Relaxed structures: amorphous Co68P20B12

A learned potential made each cell by melting and quenching, and DFT then relaxed it at 0 K.

A cell of the glass, with its volume free (12 B, 68 Co and 20 P atoms), relaxed in r2SCAN:
100
Lattice="10.08 0 0 0 10.08 0 0 0 10.08" pbc="T T T"
Co 0.699 7.524 0.014
Co 2.479 4.443 0.115
Co 2.931 8.379 0.423
B 3.763 6.178 0.522
P 9.579 1.347 0.614
P 0.25 5.272 0.745
P 5.268 3.05 0.848
B 3.642 0.383 0.948
Co 9.306 9.149 0.894
Co 1.593 0.458 1.125
Co 7.52 2.027 1.305
Co 0.559 3.199 1.35
Co 8.135 4.744 1.344
Co 6.974 9.784 1.319
Co 3.118 2.417 1.374
P 5 9.05 1.426
Co 2.156 6.275 1.717
Co 7.162 7.091 1.829
Co 4.227 4.659 1.87
Co 1.214 8.455 2.15
Co 5.098 1.258 2.328
B 2.186 4.189 2.319
Co 9.705 6.709 2.284
Co 4.504 7.039 2.345
B 6.154 5.43 2.402
Co 3.284 9.474 2.728
Co 9.777 1.18 2.819
P 8.725 3.197 2.786
Co 6.361 3.466 2.773
P 8.333 9.463 2.953
P 1.998 1.281 3.148
B 1.373 5.521 3.392
B 3.24 5.537 3.427
Co 5.768 9.084 3.532
Co 7.178 1.173 3.691
Co 7.919 5.193 3.695
Co 3.182 3.102 3.812
Co 0.737 3.663 3.805
P 6.271 7.007 3.894
B 0.333 7.84 3.891
Co 2.386 7.363 3.966
Co 5.143 5.152 4.129
Co 8.398 7.698 4.14
P 5.194 2.366 4.321
Co 1.503 9.565 4.406
Co 10.043 5.886 4.702
P 3.832 9.054 4.773
Co 8.779 2.776 4.889
B 3.912 6.36 4.929
Co 9.029 10.005 5.048
Co 0.832 1.641 5.151
Co 2.308 5.225 5.271
Co 5.4 0.481 5.674
Co 6.394 3.7 5.695
P 2.182 3.178 5.78
P 8.443 4.67 5.846
Co 6.998 6.259 5.758
P 7.486 1.354 5.88
Co 0.304 7.985 5.861
Co 5.538 8.181 5.977
Co 4.159 2.597 6.257
Co 3.126 7.423 6.347
P 8.229 8.063 6.267
P 0.981 9.95 6.585
Co 0.323 3.974 6.652
Co 4.776 5.696 6.682
Co 3.126 9.812 6.65
P 1.315 6.309 6.938
Co 9.469 1.237 7.124
Co 9.181 6.273 7.168
Co 7.372 9.761 7.169
Co 8.082 3.02 7.35
Co 1.948 1.835 7.49
B 4.149 1.085 7.587
P 5.343 3.808 7.648
Co 6.061 1.73 7.716
Co 2.784 4.358 7.667
B 4.742 7.407 7.777
Co 7.046 5.142 7.957
Co 6.809 7.453 8.012
Co 1.517 8.366 8.055
Co 5.186 9.443 8.111
B 8.981 4.563 8.307
B 3.462 8.487 8.378
Co 9.099 8.531 8.499
Co 0.758 5.223 8.73
Co 3.068 6.523 8.744
Co 0.529 0.256 9.024
Co 3.933 2.644 8.952
Co 9.874 2.81 8.968
Co 3.029 0.276 9.109
Co 8.029 1.031 9.188
P 7.037 9.144 9.355
Co 7.055 3.328 9.502
Co 4.922 4.873 9.521
Co 8.759 6.285 9.543
P 1.841 2.295 9.642
Co 5.198 7.503 9.897
Co 5.422 0.984 9.967
P 6.725 5.912 10.044

A cell of the glass, with its volume free (12 B, 68 Co and 20 P atoms), relaxed in r2SCAN:
100
Lattice="10.1245 0 0 0 10.1245 0 0 0 10.1245" pbc="T T T"
B 3.975 3.177 0.338
Co 8.824 5.8 0.259
B 5.733 3.606 0.414
Co 0.228 8.079 0.418
Co 7.744 8.142 0.377
Co 4.284 5.193 0.471
Co 1.312 5.525 0.539
B 2.836 6.981 0.457
Co 6.003 10.054 0.521
B 8.706 3.715 1.001
P 7.984 0.223 1.306
Co 9.876 1.754 1.29
Co 7.115 2.296 1.262
Co 4.896 7.699 1.26
B 0.311 3.762 1.437
Co 2.369 1.091 1.479
Co 2.417 3.593 1.575
Co 6.87 4.743 1.645
Co 2.58 8.633 1.741
P 4.25 10.05 1.721
P 0.762 9.827 1.844
Co 4.777 3.186 2.162
P 8.25 6.88 2.193
Co 2.99 6.261 2.301
Co 0.497 7.014 2.393
Co 9.039 8.96 2.555
Co 9.22 4.912 2.673
P 1.265 5.028 2.832
P 4.949 5.258 2.794
Co 6.662 8.439 2.83
Co 6.029 0.843 2.945
B 2.954 2.377 3.108
Co 8.516 1.291 3.225
Co 0.852 2.826 3.3
Co 6.777 3.152 3.607
B 2.756 7.807 3.56
Co 4.37 8.916 3.62
Co 2.566 0.485 3.741
Co 0.977 8.814 3.806
Co 3.109 4.275 3.869
Co 6.877 6.069 3.868
B 7.588 9.79 3.883
P 8.89 3.255 4
Co 4.583 2.211 4.338
Co 9.346 7.195 4.435
B 5.778 7.732 4.414
Co 1.682 6.452 4.534
Co 4.197 6.53 4.459
Co 9.315 9.727 4.994
P 4.103 0.247 5.228
Co 10.053 4.808 5.216
Co 7.254 1.154 5.304
Co 2.372 2.369 5.402
Co 7.283 8.549 5.438
P 1.196 0.416 5.511
Co 2.602 8.649 5.488
Co 9.772 1.954 5.574
P 6.034 3.205 5.752
P 2.196 4.764 5.807
Co 8.055 3.777 5.887
Co 5.877 6.385 6.062
Co 4.88 8.478 6.175
Co 4.255 4.228 6.309
Co 8.173 6.315 6.292
B 9.145 8.115 6.331
Co 4.889 1.577 6.703
Co 3.23 6.533 6.736
Co 0.595 6.647 6.653
P 6.376 9.988 6.944
Co 2.744 0.479 7.124
Co 0.742 9.027 7.143
Co 1.032 3.528 7.157
Co 8.519 9.916 7.257
P 3.077 2.597 7.53
Co 6.587 4.776 7.488
Co 7.032 2.117 7.56
P 9.038 2.741 7.61
P 3.001 8.537 7.705
Co 9.159 4.919 7.797
Co 6.798 7.889 7.904
Co 0.418 1.216 7.979
P 4.62 5.508 8.164
Co 9.185 7.563 8.34
Co 4.873 9.64 8.428
B 7.811 6.104 8.532
P 1.024 5.253 8.553
Co 4.909 3.407 8.682
Co 1.644 7.288 8.857
Co 4.132 7.344 9.093
P 9.697 9.576 9.106
Co 2.452 3.647 9.282
P 6.056 1.648 9.382
Co 1.883 9.742 9.397
Co 8.401 1.216 9.465
Co 3.738 1.358 9.487
Co 7.504 3.857 9.459
Co 10.085 3.441 9.572
Co 6.288 6.208 9.724
B 5.816 8.3 9.677
P 1.433 1.822 9.827

A cell of the glass, with its volume free (12 B, 68 Co and 20 P atoms), relaxed in r2SCAN:
100
Lattice="10.0751 0 0 0 10.0751 0 0 0 10.0751" pbc="T T T"
Co 1.173 4.464 0.128
Co 2.039 9.168 0.056
Co 3.337 6 0.166
Co 5.728 7.247 0.349
P 5.549 0.96 0.477
Co 5.115 3.245 0.651
P 9.196 5.364 0.827
Co 0.994 6.899 0.818
Co 8.47 7.465 0.797
Co 6.987 5.164 0.938
Co 9.673 9.755 1.12
B 9.881 1.813 1.222
P 3.541 7.978 1.212
Co 3.524 1.194 1.463
P 1.463 0.55 1.711
Co 7.795 1.324 1.659
Co 8.906 3.491 1.839
P 2.709 4.502 1.768
Co 5.382 9.144 2.002
P 7.745 9.211 2.025
Co 1.392 2.765 2.199
P 6.608 3.478 2.276
Co 4.857 4.997 2.338
P 6.19 6.819 2.35
Co 0.543 5.26 2.536
Co 1.575 8.596 2.484
Co 5.619 1.552 2.628
Co 2.87 6.47 2.8
P 9.746 7.235 2.78
Co 3.757 2.885 3.201
B 4.252 0.251 3.282
Co 9.683 1.416 3.263
Co 7.312 5.212 3.487
Co 7.715 7.661 3.594
Co 2.388 0.721 3.672
Co 9.678 9.225 3.753
Co 7.014 0.024 3.854
Co 7.635 2.45 3.891
Co 2.09 4.334 4.044
Co 3.536 8.494 3.984
Co 9.759 3.758 4.136
B 1.27 2.402 4.202
B 3.963 4.914 4.221
Co 5.188 6.527 4.29
Co 1.147 7.232 4.425
B 1.586 9.156 4.622
Co 5.671 3.876 4.762
Co 9.071 6.2 4.94
Co 4.513 1.488 4.995
P 5.26 9.489 5.023
P 8.533 0.41 5.29
P 7.861 4.16 5.317
B 2.524 1.812 5.445
Co 0.695 0.726 5.505
P 0.913 5.251 5.586
Co 2.952 6.158 5.574
Co 9.424 8.533 5.932
Co 6.675 1.591 5.959
Co 1.096 3.183 6.049
Co 3.538 3.597 6.013
Co 6.812 6.013 6.046
B 2.21 8.019 5.966
Co 7.048 8.585 6.089
Co 2.983 9.829 6.059
Co 8.952 2.367 6.163
Co 4.626 7.821 6.23
P 4.766 5.374 6.488
B 8.549 6.753 6.872
Co 9.161 4.784 6.993
Co 0.674 6.894 6.973
P 5.012 2.354 7.125
Co 5.208 0.056 7.277
Co 6.849 3.764 7.259
Co 7.991 0.366 7.549
Co 2.089 1.564 7.454
Co 0.998 9.263 7.624
P 10.063 1.102 7.737
Co 2.041 4.959 7.696
B 8.283 2.466 7.982
Co 2.805 7.62 7.96
Co 8.509 8.175 8.211
Co 0.276 3.162 8.277
Co 4.907 6.641 8.284
P 6.28 8.402 8.321
P 3.089 9.897 8.271
Co 4.51 4.146 8.375
Co 7.245 5.987 8.561
Co 6.531 2.026 8.913
P 2.542 3.24 8.876
Co 9.695 6.12 8.94
Co 4.05 1.652 9.029
B 1.638 6.318 9.064
Co 8.381 3.955 9.338
B 6.36 4.073 9.306
P 0.095 8.376 9.536
Co 8.89 1.464 9.608
Co 4.601 9.226 9.635
Co 1.376 1.719 9.925
B 5.271 5.339 9.882
Co 7.178 9.63 9.999

A cell of the glass, with its volume free (12 B, 68 Co and 20 P atoms), relaxed in r2SCAN:
100
Lattice="10.0646 0 0 0 10.0646 0 0 0 10.0646" pbc="T T T"
P 6.641 7.296 0.077
Co 1.069 7.803 0.054
Co 5.829 2.84 0.327
Co 5.155 8.865 0.261
Co 7.056 5.088 0.41
P 8.383 2.975 0.52
Co 7.611 9.411 0.512
P 1.558 1.564 0.706
Co 0.611 3.606 0.656
Co 3.247 3.479 0.758
P 3.921 5.526 0.914
Co 3.253 7.542 1.326
Co 1.677 5.682 1.475
Co 2.35 9.793 1.47
Co 5.74 0.655 1.704
Co 9.223 5.339 1.915
Co 5.527 6.791 1.857
Co 9.77 9.434 1.867
B 4.262 9.216 1.95
P 4.545 2.337 2.144
P 0.26 7.293 2.131
Co 7.349 3.274 2.338
Co 7.957 7.58 2.283
Co 9.687 2.227 2.367
Co 5.133 4.396 2.444
P 7.595 9.805 2.595
Co 2.27 2.271 2.686
P 7.107 5.468 2.749
P 0.988 4.064 2.834
B 4.131 7.776 3.118
Co 3.37 6.01 3.302
Co 5.723 8.851 3.258
Co 3.778 0.363 3.443
Co 2.062 8.241 3.423
Co 1.184 0.331 3.462
B 8.265 2.397 3.886
Co 0.983 6.006 3.876
Co 8.917 0.534 4.027
Co 9.747 8.264 4.07
Co 6.46 1.096 4.18
Co 4.455 2.674 4.256
Co 9.263 4.102 4.263
Co 8.278 6.351 4.411
Co 5.745 6.583 4.359
B 2.693 1.744 4.616
Co 0.481 2.205 4.602
Co 6.712 4.026 4.649
P 4.476 4.726 4.69
Co 7.466 8.659 4.71
Co 2.224 3.869 4.776
Co 3.932 8.434 5.025
B 2.48 9.963 5.043
B 5.599 9.48 5.186
P 9.941 5.815 5.708
Co 1.344 7.61 5.689
Co 0.458 9.864 5.685
Co 3.146 6.056 5.756
Co 4.299 0.849 5.861
Co 8.355 2.101 5.935
B 8.512 9.917 5.859
P 6.071 2.392 5.996
B 7.119 6.475 5.959
Co 1.784 1.699 6.376
Co 8.109 4.701 6.53
Co 8.775 7.88 6.514
Co 5.942 7.951 6.516
Co 6.74 0.317 6.65
Co 0.537 3.858 6.64
Co 5.503 5.393 6.672
B 3.99 7.596 6.828
Co 2.622 9.356 6.89
Co 3.231 3.754 7.042
B 1.915 5.316 7.134
P 0.652 8.574 7.586
Co 9.143 0.11 7.75
B 3.717 5.722 7.689
P 9.688 2.261 7.823
Co 0.198 6.263 7.82
P 3.252 1.2 7.852
Co 5.206 2.223 7.966
Co 2.425 7.19 7.963
Co 4.811 9.63 7.997
Co 7.367 6.364 8.099
P 6.703 4.143 8.357
Co 7.131 8.735 8.392
Co 7.585 2.12 8.58
Co 4.903 7.167 8.596
Co 1.707 2.526 8.741
Co 8.918 4.225 8.83
B 3.657 3.058 8.953
Co 4.741 4.683 9.074
Co 2.256 4.968 9.088
Co 1.676 10.023 9.082
P 6.152 0.694 9.511
P 3.189 8.54 9.487
P 9.557 9.255 9.703
Co 9.682 1.375 9.882
P 0.267 5.593 9.874
Co 3.863 1.156 9.977
Co 8.767 7.121 9.963
